Relaxed structures: Pbam Ru5Si3(010) on R-3 MgTiO3(01-12)

4 cells of Ru5Si3(010) on 3 of MgTiO3(01-12), with [100] along [2-1-10]; the film is strained by +1.7% and −3.6% in the plane and +1.2% along its normal. The learned potential PET-MAD placed the film on the substrate, for up to three pairs of terminations. DFT then relaxed up to 6 Å on each side of the interface, with the rest of the substrate held and the rest of the film rigid, and the same atoms of each slab alone.

The strained slab of Pbam Ru5Si3(010) alone (60 Ru and 36 Si atoms), relaxed in r2SCAN+rVV10:
96
Lattice="5.0446 0 0 0 16.3374 0 0 0 26.88" pbc="T T F"
Si 1.167 3.52 6.753
Ru 3.696 3.52 6.833
Si 1.167 7.605 6.753
Ru 3.696 7.605 6.834
Si 1.167 11.689 6.753
Ru 3.696 11.689 6.833
Si 1.167 15.773 6.753
Ru 3.696 15.773 6.834
Si 2.812 1.478 7.771
Si 2.812 5.562 7.771
Si 2.812 9.647 7.771
Si 2.812 13.731 7.771
Ru 0.329 1.478 7.851
Ru 0.329 5.562 7.851
Ru 0.329 9.647 7.851
Ru 0.329 13.731 7.851
Ru 1.985 3.52 9.014
Ru 1.985 7.604 9.014
Ru 1.985 11.689 9.014
Ru 1.985 15.773 9.014
Si 4.598 3.52 9.149
Si 4.598 7.605 9.149
Si 4.598 11.689 9.149
Si 4.598 15.773 9.149
Ru 3.618 1.478 10.059
Ru 3.618 5.562 10.059
Ru 3.618 9.647 10.059
Ru 3.618 13.731 10.059
Ru 1.096 1.478 10.518
Ru 1.096 5.562 10.518
Ru 1.096 9.646 10.518
Ru 1.096 13.73 10.518
Si 2.08 3.521 11.525
Si 2.08 7.605 11.525
Si 2.081 11.689 11.525
Si 2.08 15.774 11.525
Ru 4.502 3.52 11.662
Ru 4.502 7.605 11.662
Ru 4.502 11.689 11.662
Ru 4.502 15.773 11.662
Si 0.294 1.477 12.751
Ru 2.815 1.48 12.753
Si 0.294 5.561 12.751
Ru 2.815 5.565 12.753
Si 0.294 9.646 12.751
Ru 2.815 9.649 12.753
Si 0.294 13.73 12.751
Ru 2.815 13.733 12.753
Ru 1.127 3.509 13.849
Ru 1.127 7.593 13.849
Ru 1.127 11.677 13.849
Ru 1.127 15.762 13.849
Si 3.53 3.515 14.072
Si 3.53 7.599 14.072
Si 3.53 11.684 14.072
Si 3.53 15.768 14.072
Ru 4.56 1.468 14.991
Ru 4.56 5.553 14.991
Ru 4.56 9.637 14.991
Ru 4.56 13.721 14.991
Ru 2.045 1.47 15.455
Ru 2.045 5.554 15.455
Ru 2.045 9.639 15.455
Ru 2.045 13.723 15.455
Si 0.992 3.511 16.344
Si 0.992 7.595 16.344
Si 0.992 11.679 16.344
Si 0.992 15.764 16.344
Ru 3.622 3.508 16.652
Ru 3.622 7.592 16.652
Ru 3.622 11.677 16.652
Ru 3.622 15.761 16.652
Ru 0.328 1.468 17.638
Ru 0.328 5.553 17.638
Ru 0.328 9.637 17.638
Ru 0.328 13.722 17.638
Si 2.86 1.465 17.666
Si 2.86 5.55 17.666
Si 2.86 9.634 17.666
Si 2.86 13.718 17.666
Ru 1.902 3.509 18.921
Ru 1.902 7.594 18.921
Ru 1.902 11.678 18.921
Ru 1.902 15.762 18.921
Si 4.527 3.515 19.015
Si 4.527 7.599 19.015
Si 4.527 11.684 19.015
Si 4.527 15.768 19.015
Ru 3.563 1.472 19.903
Ru 3.563 5.556 19.903
Ru 3.563 9.64 19.903
Ru 3.563 13.725 19.903
Ru 1.002 1.462 20.108
Ru 1.002 5.547 20.108
Ru 1.002 9.631 20.108
Ru 1.002 13.716 20.108
